Relaxed surfaces of FePt5Ga2 (Cmmm)

Miller indices refer to the conventional cell with roughly a = 7.6 Å, b = 7.9 Å, c = 3.9 Å. A slab's termination, or an adsorbate's site, needn't be the most stable one. Unless it was free, the lattice is the bulk crystal's, which may come from another functional.

A (110) slab (4 Fe, 8 Ga and 20 Pt atoms), relaxed in r2SCAN:
32
Lattice="5.471 0 0 0 7.828 0 0 0 25.1924" pbc="T T F"
Pt 2.722 0 7.396
Pt 0.016 0 7.454
Ga 1.36 1.969 8.388
Ga 1.36 5.859 8.388
Pt 4.119 2.025 8.643
Pt 4.119 5.803 8.643
Pt 2.386 3.914 9.618
Fe 5.241 3.914 9.798
Fe 5.235 0 9.902
Pt 2.571 0 10.056
Pt 0.917 1.964 11.096
Pt 0.917 5.864 11.096
Ga 3.713 1.988 11.308
Ga 3.713 5.84 11.308
Pt 2.466 3.914 12.446
Pt 5.006 0 12.56
Pt 5.194 3.914 12.636
Pt 2.264 0 12.75
Ga 1.017 1.926 13.887
Ga 1.017 5.902 13.887
Pt 3.812 1.95 14.1
Pt 3.812 5.878 14.1
Pt 2.158 3.914 15.139
Fe 4.965 3.914 15.294
Fe 4.958 0 15.399
Pt 2.343 0 15.577
Pt 0.61 1.889 16.553
Pt 0.61 5.939 16.553
Ga 3.369 1.944 16.809
Ga 3.369 5.884 16.809
Pt 4.713 3.914 17.742
Pt 2.007 3.914 17.799

A (111) slab (8 Fe, 16 Ga and 40 Pt atoms), relaxed in r2SCAN with the first 24 atoms held:
64
Lattice="6.7269 0 0 -0.4021 10.9762 0 0 0 26.2205" pbc="T T F"
Pt 2.124 2.702 11.155
Pt 2.024 5.446 11.155
Pt 1.923 8.19 11.155
Pt 1.823 10.934 11.155
Pt 6.528 1.165 11.859
Pt 6.327 6.653 11.859
Ga -0.079 3.944 12.018
Ga -0.28 9.432 12.018
Pt 4.349 2.661 12.746
Fe 4.249 5.405 12.746
Pt 4.148 8.149 12.746
Fe 4.047 10.893 12.746
Ga 2.05 1.377 13.474
Ga 1.849 6.865 13.474
Pt 2.17 4.156 13.633
Pt 1.969 9.644 13.633
Pt 6.574 2.619 14.337
Pt 6.473 5.363 14.337
Pt 6.373 8.107 14.337
Pt 6.272 10.851 14.337
Pt 4.25 1.082 15.041
Pt 4.049 6.57 15.041
Ga 4.371 3.861 15.2
Ga 4.17 9.349 15.2
Ga 6.59 1.537 7.28
Ga 6.389 7.025 7.28
Pt 0.065 4.412 7.469
Pt -0.136 9.9 7.469
Pt 4.441 2.85 7.953
Pt 4.24 8.338 7.953
Pt 4.545 0.137 8.08
Pt 4.344 5.625 8.08
Pt 2.094 1.281 8.544
Pt 1.893 6.769 8.544
Ga 2.3 4.053 8.605
Ga 2.099 9.541 8.605
Fe 0.054 0.034 9.643
Pt -0.085 2.727 9.598
Fe -0.147 5.522 9.643
Pt -0.286 8.215 9.598
Ga 4.274 1.505 10.269
Ga 4.073 6.993 10.269
Pt 4.465 4.229 10.486
Pt 4.264 9.717 10.486
Fe 1.992 5.298 15.944
Fe 1.791 10.786 15.944
Pt 2.106 2.557 15.951
Pt 1.905 8.045 15.951
Ga 6.449 1.256 16.609
Ga 6.248 6.744 16.609
Pt -0.114 4.055 16.719
Pt -0.316 9.543 16.719
Pt 4.275 5.19 17.53
Pt 4.074 10.678 17.53
Pt 4.292 2.47 17.677
Pt 4.091 7.958 17.677
Pt 2.115 0.758 18.275
Pt 1.914 6.246 18.275
Ga 2.228 3.691 18.459
Ga 2.027 9.179 18.459
Pt 0.069 2.401 18.832
Pt -0.132 7.889 18.832
Fe 6.446 5.149 18.963
Fe 6.245 10.637 18.963
